Relaxed point defects in Zr3TiN4 (R-3m)

Each is one defect in a periodic cell, named by the atoms that it adds and removes. Nearby atoms may have rearranged, and its site needn't be the most stable one. Unless it was free, the lattice is the bulk crystal's, which may come from another functional.

One interstitial H atom (HN36Ti9Zr27), relaxed in PBEsol with the lattice free:
73
Lattice="4.752 -0.9097 -10.3002 0 -9.1581 -10.2947 0 -1.8194 -20.6003" pbc="T T T"
Ti 4.748 -10.079 -36.049
N 3.17 -10.986 -34.883
N 4.748 -8.237 -34.888
Zr 3.17 -9.157 -33.561
N 1.576 -10.077 -32.228
N 3.17 -7.327 -32.24
N 4.751 -4.565 -32.231
Zr 1.591 -8.239 -30.898
Zr 4.748 -8.239 -30.898
Zr 3.17 -5.501 -30.902
N 3.17 -9.16 -29.558
Zr 1.595 -10.077 -28.219
Zr 4.744 -10.077 -28.219
Zr 3.17 -7.327 -28.229
N 1.584 -8.245 -26.909
N 3.17 -5.494 -26.909
N 4.744 -2.742 -26.922
Ti 3.17 -9.153 -25.749
Ti 1.591 -6.411 -25.747
Ti 4.748 -6.411 -25.747
Ti 3.17 -3.662 -25.744
N 1.585 -10.081 -24.583
N 3.17 -7.327 -24.583
N 1.584 -4.582 -24.586
Zr 1.577 -8.244 -23.28
Zr 0 -5.5 -23.263
Zr 3.17 -5.498 -23.263
Zr 1.588 -2.75 -23.264
Zr 4.751 -2.75 -23.264
N 3.17 -9.168 -22.057
N 0.011 -9.167 -21.928
N 1.593 -6.421 -21.928
N 4.746 -6.421 -21.928
N 3.17 -3.665 -21.934
Zr 3.17 -7.35 -20.594
Zr 1.588 -4.582 -20.6
Zr 3.17 -1.836 -20.602
H 3.17 -9.165 -19.941
N 0.004 -5.5 -19.262
N 3.17 -5.513 -19.268
N 1.575 -2.746 -19.27
N 1.496 -8.196 -19.214
Zr 3.17 -9.168 -17.948
Zr 1.581 -6.409 -17.919
Zr 0.007 -3.674 -17.923
Zr 3.17 -3.67 -17.936
N 0.004 -7.336 -16.609
N 3.17 -7.346 -16.622
N 1.59 -4.583 -16.607
N 4.749 -4.583 -16.607
N 3.17 -1.845 -16.609
Ti 1.59 -2.76 -15.458
Ti 4.75 -2.76 -15.458
Ti 1.591 -8.259 -15.449
Ti 3.17 -5.495 -15.442
N 0.003 -9.171 -14.283
N 1.591 -6.418 -14.288
N 0.003 -3.672 -14.286
N 3.17 -3.678 -14.286
Zr 0.01 -7.334 -12.98
Zr 1.588 -4.59 -12.963
Zr 3.17 -1.847 -12.986
N 1.588 -2.746 -11.63
Zr 0 -3.673 -10.3
Zr 1.597 -0.914 -10.299
Zr 4.742 -0.914 -10.299
N 1.583 -4.59 -8.961
N 0.012 -1.837 -8.969
N 0.091 -7.287 -8.914
N 3.17 -1.946 -8.925
Zr 0.006 -5.499 -7.619
Zr 1.581 -2.764 -7.622
N 1.595 -0.923 -6.322
